Relaxed structures from a DFT study of amorphous Mo80C20; melt-quenched

They can include metastable forms, forms that only their symmetry keeps from distorting, and reference structures, such as a clean host or a free molecule. Many lattices were held, and may come from another functional. Learned potentials proposed many of the starting structures, and made any amorphous part.

A cell of the glass (28 C and 112 Mo atoms), relaxed in PBEsol with its volume free:
140
Lattice="12.4165 0 0 0 12.4165 0 0 0 12.4165" pbc="T T T"
C 1.032 3.049 0.083
Mo 10.485 0.588 0.233
Mo 3.348 7.412 0.154
Mo 6.033 6.955 0.301
C 10.233 7.136 0.315
Mo 5.241 2.473 0.419
Mo 1.325 5.142 0.413
C 6.483 9.008 0.46
Mo 0.587 7.919 0.588
Mo 4.105 4.97 0.72
Mo 7.152 10.965 0.865
Mo 11.183 5.354 0.965
C 3.821 1.218 1.128
Mo 12.393 10.649 1.128
C 8.638 0.123 1.353
Mo 8.647 5.941 1.431
Mo 4.952 11.863 1.443
Mo 9.63 10.547 1.452
Mo 2.38 2.696 1.573
Mo 11.829 2.87 1.555
Mo 2.62 9.689 1.736
Mo 2.396 12.29 1.831
Mo 8.814 3.29 2.082
C 2.519 4.749 2.096
Mo 10.534 8.128 2.12
Mo 4.998 9.067 2.068
Mo 6.278 4.316 2.165
Mo 7.487 8.374 2.339
Mo 0.156 0.568 2.369
Mo 7.134 1.312 2.397
Mo 2.53 6.782 2.645
Mo 10.09 0.753 2.9
Mo 4.637 1.746 3.033
Mo 12.169 6.416 3.031
Mo 5.131 6.644 2.97
C 8.988 7.147 3.163
Mo 0.815 8.844 3.31
Mo 0.938 4.284 3.387
Mo 8.251 11.605 3.495
Mo 3.829 4.234 3.631
Mo 10.392 4.309 3.649
Mo 11.226 10.509 3.669
Mo 6.267 10.348 3.938
Mo 3.95 11.498 3.946
Mo 7.646 5.844 4.091
Mo 2.201 1.68 4.235
Mo 1.374 11.199 4.173
C 11.374 8.421 4.329
Mo 9.058 9.092 4.276
C 11.833 12.403 4.321
Mo 6.689 3.355 4.414
Mo 3.528 9.029 4.401
Mo 11.813 2.06 4.613
Mo 8.767 1.945 4.798
C 4.142 0.869 4.886
Mo 10.199 6.689 4.892
Mo 6.24 0.53 5.097
C 1.061 3.291 5.122
Mo 6.151 8.065 5.051
Mo 3.203 6.823 5.294
C 10.302 3.244 5.441
Mo 0.498 6.967 5.406
Mo 9.947 11.911 5.501
Mo 5.184 5.21 5.649
C 2.96 10.518 5.76
Mo 4.321 2.602 5.901
C 7.165 4.975 6.029
Mo 11.944 4.413 6.171
Mo 2.357 4.692 6.16
Mo 1.113 9.399 6.2
Mo 10.704 9.157 6.362
Mo 7.997 10.126 6.411
Mo 0.01 12.191 6.387
Mo 3.036 0.007 6.52
Mo 9.089 4.597 6.459
Mo 8.29 7.383 6.523
C 4.697 8.211 6.524
Mo 5.09 10.409 6.472
Mo 1.39 2.265 6.843
C 6.594 11.786 6.81
Mo 6.778 2.94 6.981
Mo 10.48 1.961 7.102
Mo 8.289 0.521 7.156
C 12.139 10.394 7.417
Mo 11.121 6.606 7.628
Mo 3.109 9.089 7.658
C 1.459 0.414 7.832
C 12.108 3.084 7.8
Mo 4.157 6.541 7.843
Mo 1.299 6.805 7.815
Mo 5.202 0.612 7.872
Mo 6.473 5.432 8.044
Mo 6.33 8.36 8.013
C 2.634 5.172 8.219
Mo 4.042 3.589 8.276
Mo 10.351 11.333 8.255
Mo 8.906 6.365 8.728
Mo 7.106 11.004 8.731
Mo 12.031 8.848 8.824
Mo 1.291 11.008 8.755
Mo 10.629 4.061 8.913
Mo 12.331 1.306 8.994
C 6.108 3.524 8.972
Mo 1.126 3.987 8.974
Mo 9.166 8.961 9.047
Mo 2.708 1.365 9.245
Mo 7.33 1.54 9.226
C 8.678 12.27 9.237
Mo 4.278 10.659 9.47
C 10.627 7.459 9.681
C 4.455 0.288 9.787
Mo 8.065 3.929 9.848
Mo 9.79 1.442 10.024
Mo 4.747 7.714 10.085
Mo 2.16 8.454 10.154
Mo 2.773 5.689 10.278
Mo 12.361 6.296 10.309
Mo 5.236 2.182 10.391
Mo 7.257 6.732 10.508
C 0.527 9.736 10.463
Mo 5.209 4.872 10.588
Mo 11.84 11.5 10.64
Mo 6.755 9.361 10.725
Mo 9.007 11.033 10.918
C 11.646 1.228 10.972
Mo 12.026 3.415 11.087
Mo 9.747 5.992 11.093
Mo 6.125 12.07 11.065
Mo 2.771 3.218 11.194
C 1.571 6.852 11.524
Mo 11.041 8.828 11.456
Mo 3.524 0.285 11.643
Mo 1.915 10.695 11.715
Mo 0.955 0.986 12.022
Mo 9.681 3.456 11.984
Mo 4.544 9.799 11.952
Mo 7.831 1.367 12.15
Mo 7.123 4.324 12.209
C 10.728 10.875 12.203
Mo 8.551 8.39 12.328

A cell of the glass (28 C and 112 Mo atoms), relaxed in PBEsol with its volume free:
140
Lattice="12.4009 0 0 0 12.4009 0 0 0 12.4009" pbc="T T T"
Mo 2.33 10.946 0.044
Mo 2.797 5.424 0.149
C 10.596 0.318 0.264
C 4.055 3.594 0.41
C 10.303 3.171 0.455
Mo 5.554 5.172 0.455
C 4.341 6.84 0.616
Mo 8.174 3.885 0.734
Mo 8.558 6.596 0.742
Mo 2.884 8.336 0.748
Mo 7.533 10.811 0.736
Mo 0.239 9.095 0.794
Mo 4.961 10.748 0.759
Mo 8.885 1.361 0.937
Mo 3.525 1.514 0.957
Mo 5.873 8.177 1.154
C 1.381 1.267 1.591
Mo 11.57 1.712 1.699
Mo 6.005 2.64 1.706
Mo 0.805 6.253 1.661
Mo 10.335 11.226 1.654
Mo 1.318 3.368 1.77
Mo 10.844 4.748 1.797
C 5.146 0.5 1.884
C 2.069 9.886 2
Mo 0.775 11.685 2.002
Mo 10.92 7.797 2.119
C 7.349 7.226 2.304
C 8.877 4.993 2.37
Mo 3.693 3.967 2.508
C 7.943 2.348 2.593
Mo 8.598 8.996 2.556
C 8.341 11.117 2.589
Mo 3.448 11.662 2.603
Mo 3.815 6.603 2.672
Mo 6.82 5.169 2.821
Mo 7.037 0.371 2.938
C 0.227 4.708 3.021
Mo 6.336 10.182 3.192
Mo 1.385 8.162 3.316
Mo 3.791 9.279 3.382
C 5.407 3.591 3.518
Mo 11.675 9.847 3.495
Mo 1.832 1.358 3.637
Mo 9 6.722 3.648
Mo 9.564 1.566 3.727
Mo 4.524 1.567 3.824
Mo 5.983 7.573 3.872
Mo 11.825 0.134 4.052
Mo 12.067 3.041 4.096
Mo 1.964 5.122 4.143
Mo 9.533 4.306 4.342
Mo 11.723 6.107 4.334
Mo 9.412 11.244 4.311
Mo 7.026 2.879 4.495
C 3.355 12.369 4.538
C 6.176 0.973 4.804
Mo 4.967 5.182 4.778
Mo 1.712 11.111 4.832
C 2.359 9.206 5.021
C 1.138 6.761 5.108
Mo 10.079 8.58 5.143
C 5.287 9.261 5.12
Mo 5.265 11.457 5.108
Mo 7.48 9.202 5.35
C 10.341 2.661 5.35
Mo 3.14 7.331 5.429
Mo 2.791 3.2 5.561
Mo 7.848 0.18 5.671
Mo 7.626 5.812 5.683
Mo 0.447 8.598 5.803
Mo 11.552 10.814 6.142
Mo 0.835 1.348 6.377
Mo 10.219 6.128 6.417
Mo 3.352 0.438 6.544
Mo 10.408 0.869 6.454
Mo 5.493 7.498 6.549
Mo 8.559 2.974 6.553
Mo 11.681 3.648 6.669
Mo 3.724 9.724 6.688
Mo 5.952 1.431 6.896
Mo 9.025 10.638 6.931
Mo 6.019 4.203 6.989
Mo 3.655 5.194 6.991
Mo 1.021 6.049 7.102
C 2.563 2.137 7.366
C 12.068 12.36 7.435
Mo 8.095 7.921 7.473
Mo 1.428 11.154 7.521
Mo 6.486 11.032 7.587
Mo 10.597 8.682 7.802
C 10.628 4.876 8.061
Mo 0.801 8.652 8.249
Mo 8.426 0.578 8.36
Mo 1.679 3.68 8.419
Mo 8.623 5.353 8.457
Mo 4.291 2.492 8.585
C 2.541 5.626 8.643
Mo 3.335 7.584 8.573
Mo 6.155 6.286 8.718
Mo 4.085 11.503 8.669
Mo 11.98 1.506 8.845
Mo 9.808 2.949 8.776
Mo 5.829 8.987 8.787
C 2.735 9.704 8.795
Mo 10.83 11.457 8.89
Mo 7.002 3.254 9.008
Mo 11.299 6.662 9.065
Mo 2.078 1.116 9.169
Mo 8.571 9.818 9.358
Mo 6.236 0.77 9.572
Mo 11.954 4.261 9.604
C 9.964 0.937 9.73
Mo 4.254 4.861 9.794
Mo 1.479 11.145 10.045
Mo 9.106 7.235 10.231
C 0.706 2.516 10.374
Mo 1.514 5.949 10.351
Mo 11.351 9.268 10.36
Mo 6.264 10.938 10.595
Mo 1.574 8.592 10.703
Mo 3.972 9.699 10.69
Mo 8.239 2.172 10.86
Mo 7.162 5.183 10.907
Mo 3.894 0.314 10.973
Mo 4.606 7.185 10.958
Mo 2.682 3.125 11.115
Mo 9.852 4.645 11.247
Mo 9.206 11.894 11.185
Mo 11.024 1.869 11.317
Mo 5.437 2.839 11.336
Mo 7.025 8.247 11.305
C 8.074 10.096 11.318
Mo 11.897 11.299 11.737
Mo 1.134 1.068 11.939
Mo 11.493 6.802 11.892
Mo 0.073 3.989 12.097
C 1.258 7.177 12.239
Mo 9.697 9.077 12.294
Mo 6.363 0.62 12.382

A cell of the glass (28 C and 112 Mo atoms), relaxed in PBEsol with its volume free:
140
Lattice="12.4157 0 0 0 12.4157 0 0 0 12.4157" pbc="T T T"
Mo 5.941 5.454 0.312
Mo 7.931 9.664 0.264
Mo 11.91 1.347 0.421
Mo 2.35 1.651 0.613
Mo 1.925 6.316 0.551
C 9.593 5.605 0.729
Mo 9.685 11.775 0.7
C 3.595 7.472 0.784
C 9.87 1.417 1.042
Mo 5.579 8.018 0.96
Mo 0.057 8.095 0.991
Mo 0.476 3.974 1.06
Mo 8.103 7.093 1.14
C 4.13 2.583 1.187
Mo 10.225 3.479 1.218
Mo 12.109 10.839 1.322
C 0.915 0.16 1.481
Mo 5.214 0.804 1.514
Mo 5.341 10.496 1.523
Mo 7.877 1.708 1.72
Mo 10.167 8.839 1.8
C 8.809 10.432 2.016
Mo 2.758 11.658 1.955
Mo 8.105 4.633 2.066
Mo 5.537 3.697 2.262
Mo 2.617 8.751 2.284
Mo 2.817 3.988 2.4
Mo 10.589 6.033 2.478
Mo 3.983 6.345 2.576
Mo 7.463 11.811 2.769
Mo 10.58 1.042 2.945
Mo 0.82 1.821 2.884
Mo 1.033 6.2 2.99
C 11.699 7.607 3.024
C 3.896 10.28 3.013
Mo 7.574 9.035 3.075
C 7.267 3.137 3.214
C 0.937 4.039 3.154
Mo 6.518 6.462 3.193
Mo 3.631 1.671 3.322
Mo 10.231 10.907 3.512
Mo 0.441 11.844 3.631
Mo 0.293 9.204 3.704
Mo 11.434 3.923 3.766
Mo 5.063 8.742 3.818
Mo 9.084 2.797 4.094
Mo 6.342 1.636 4.233
Mo 4.786 11.86 4.184
Mo 10.066 8.165 4.433
Mo 4.322 4.448 4.487
Mo 9.281 5.617 4.727
Mo 2.515 7.516 4.701
Mo 2.622 10.327 4.696
C 6.918 11.993 4.775
Mo 1.737 3.242 4.944
Mo 6.892 4.424 4.9
Mo 12.174 6.618 5.123
Mo 8.894 0.665 5.341
Mo 11.594 1.676 5.422
Mo 7.634 7.613 5.438
Mo 8.509 10.55 5.386
C 0.673 10.62 5.436
Mo 1.888 0.566 5.524
C 10.529 9.822 5.501
Mo 5.161 6.726 5.69
Mo 6.165 9.945 5.673
Mo 4.211 1.859 5.977
C 3.331 3.728 6.166
Mo 11.344 11.614 6.155
Mo 12.029 4.391 6.354
Mo 9.523 3.513 6.458
Mo 2.271 5.509 6.483
Mo 12.165 8.833 6.507
C 0.669 2.446 6.607
Mo 3.848 9.124 6.558
Mo 6.514 0.153 6.743
C 3.314 7.207 6.68
Mo 7.101 2.636 6.971
Mo 4.056 11.716 6.981
Mo 10.193 6.439 7.065
Mo 5.012 4.245 7.244
Mo 7.379 5.59 7.232
Mo 9.514 9.008 7.273
Mo 1.645 10.634 7.328
C 2.905 1.046 7.616
C 5.376 10.165 7.679
Mo 0.687 0.787 7.902
Mo 2.198 3.199 7.868
Mo 8.653 11.476 7.893
Mo 9.957 1.171 8.026
Mo 1.919 7.957 8.125
Mo 6.426 8.418 8.113
Mo 0.387 5.987 8.228
Mo 4.422 6.52 8.35
Mo 11.827 3.024 8.463
Mo 4.684 1.811 8.647
C 2.434 5.269 8.681
Mo 11.505 11.093 8.656
Mo 9.075 3.769 8.924
Mo 8.643 6.606 9.118
Mo 11.136 8.229 9.124
C 9.874 10.061 9.241
Mo 6.158 11.306 9.247
Mo 3.903 9.535 9.258
Mo 3.047 12.156 9.438
Mo 7.195 1.457 9.482
Mo 6.484 4.351 9.516
C 5.271 7.875 9.771
C 0.878 12.179 9.769
Mo 3.937 4.321 9.935
Mo 10.969 5.543 9.868
Mo 8.237 9.145 9.896
Mo 1.094 9.959 9.862
C 2.41 8.299 10.172
C 5.248 0.403 10.271
Mo 11.454 0.683 10.338
Mo 1.686 1.926 10.255
Mo 9.046 11.783 10.386
C 7.85 3.125 10.544
Mo 1.317 4.684 10.49
Mo 0.568 7.511 10.795
Mo 6.843 7.004 10.918
C 7.318 10.688 10.937
Mo 11.389 3.29 11.013
Mo 3.86 7.085 11.096
Mo 5.618 9.483 11.239
Mo 10.937 9.897 11.296
Mo 4.423 1.899 11.368
Mo 9.163 1.834 11.532
Mo 8.68 4.85 11.503
Mo 9.808 7.583 11.622
Mo 3.952 11.645 11.845
Mo 1.283 11.826 11.797
C 0.935 2.842 11.874
C 0.534 9.722 11.99
Mo 6.706 12.404 11.952
Mo 6.561 2.992 12.182
Mo 2.633 9.259 12.186
Mo 11.532 5.738 12.348
Mo 3.528 4.295 12.387
